Relaxed surfaces of UOSe (P4/nmm)

Miller indices refer to the conventional cell with roughly a = 3.9 Å, c = 7.0 Å. A slab's termination, or an adsorbate's site, needn't be the most stable one. Unless it was free, the lattice is the bulk crystal's, which may come from another functional.

A (001) slab (4 O, 4 Se and 4 U atoms, net moment 8 μB), relaxed in r2SCAN:
12
Lattice="3.9362 0 0 0 3.9362 0 0 0 27.4989" pbc="T T F"
Se 2.952 2.952 7.64
U 0.984 0.984 8.949
O 2.952 0.984 10.25
O 0.984 2.952 10.25
U 2.952 2.952 11.55
Se 0.984 0.984 12.785
Se 2.952 2.952 14.714
U 0.984 0.984 15.949
O 2.952 0.984 17.249
O 0.984 2.952 17.249
U 2.952 2.952 18.55
Se 0.984 0.984 19.859

A (111) slab (10 O, 10 Se and 10 U atoms, net moment 20 μB), relaxed in r2SCAN:
30
Lattice="5.5667 0 0 2.7833 7.516 0 0 0 27.3965" pbc="T T F"
Se 2.783 1.815 7.912
U 5.567 0.692 8.107
O 4.051 6.557 8.606
O 7.082 6.557 8.606
Se 5.567 3.646 8.921
U 2.783 4.743 9.376
U 5.567 7.041 10.221
Se 5.567 0.835 10.884
O 4.152 5.439 11.117
O 6.982 5.439 11.117
Se 2.783 2.565 11.437
U 5.567 3.695 11.922
U 2.783 6.15 12.923
Se 5.567 7.282 13.313
O 4.172 4.424 13.698
O 6.962 4.424 13.698
Se 5.567 1.565 14.083
U 2.783 2.697 14.473
U 5.567 5.153 15.475
Se 2.783 6.282 15.959
O 1.415 3.409 16.28
O 4.152 3.409 16.28
Se 2.783 0.497 16.513
U 5.567 1.806 17.175
U 2.783 4.105 18.021
Se 5.567 5.201 18.476
O 1.515 2.29 18.79
O 4.051 2.29 18.79
U 2.783 0.64 19.29
Se 2.783 7.032 19.484

A (100) slab (6 O, 6 Se and 6 U atoms, net moment 12 μB), relaxed in r2SCAN:
18
Lattice="3.9362 0 0 0 6.9816 0 0 0 25.2606" pbc="T T F"
O 2.952 6.13 7.373
Se 0.984 2.425 7.649
U 0.984 5.451 7.923
U 2.952 1.412 9.573
O 0.984 6.945 9.578
Se 2.952 4.383 9.857
Se 0.984 2.475 11.624
O 2.952 6.976 11.613
U 0.984 5.756 11.675
O 0.984 0.006 13.647
U 2.952 1.225 13.586
Se 2.952 4.507 13.637
Se 0.984 2.599 15.403
O 2.952 0.037 15.682
U 0.984 5.57 15.688
U 2.952 1.53 17.338
Se 2.952 4.556 17.612
O 0.984 0.851 17.887

A (201) slab (12 O, 12 Se and 12 U atoms, net moment 24 μB), relaxed in r2SCAN with the first 14 atoms held:
36
Lattice="3.9362 0 0 0 14.5074 0 0 0 26.7857" pbc="T T F"
O 0.984 5.919 11.499
O 2.952 13.172 11.499
U 0.984 14.408 11.847
Se 2.952 8.372 12.19
Se 0.984 2.932 12.701
U 2.952 11.403 13.045
O 2.952 5.385 13.393
O 0.984 12.638 13.393
U 0.984 6.62 13.741
Se 2.952 0.584 14.084
Se 0.984 9.651 14.596
U 2.952 3.615 14.939
O 0.984 4.851 15.287
O 2.952 12.104 15.287
O 2.952 0.92 7.352
U 0.984 1.199 8.193
Se 2.952 9.498 8.383
Se 0.984 4.012 8.831
O 0.984 13.443 9.022
U 2.952 12.301 9.362
O 2.952 6.582 9.734
U 0.984 7.791 9.923
Se 2.952 1.503 10.341
Se 0.984 10.732 10.86
U 2.952 4.775 10.96
U 0.984 13.248 15.826
Se 2.952 7.291 15.926
Se 0.984 2.012 16.444
U 2.952 10.232 16.863
O 0.984 11.441 17.052
U 0.984 5.723 17.424
O 2.952 4.581 17.763
Se 2.952 14.011 17.955
Se 0.984 8.525 18.403
U 2.952 2.316 18.593
O 0.984 2.595 19.434

A (101) slab (8 O, 8 Se and 8 U atoms, net moment 16 μB), relaxed in r2SCAN:
24
Lattice="3.9362 0 0 0 8.0148 0 0 0 28.3463" pbc="T T F"
Se 2.952 0.551 7.687
O 2.952 5.423 8.254
U 0.984 6.724 8.727
U 2.952 3.528 9.367
O 0.984 4.494 9.832
Se 0.984 1.383 10.373
Se 2.952 6.747 11.124
O 2.952 3.634 11.613
U 0.984 4.805 12.276
U 2.952 1.523 12.679
O 0.984 2.7 13.323
Se 0.984 7.534 13.783
Se 2.952 4.911 14.563
O 2.952 1.73 15.023
U 0.984 2.907 15.668
U 2.952 7.64 16.07
O 0.984 0.796 16.733
Se 0.984 5.698 17.222
Se 2.952 3.047 17.973
O 2.952 7.951 18.514
U 0.984 0.902 18.979
U 2.952 5.722 19.619
O 0.984 7.022 20.092
Se 0.984 3.88 20.659
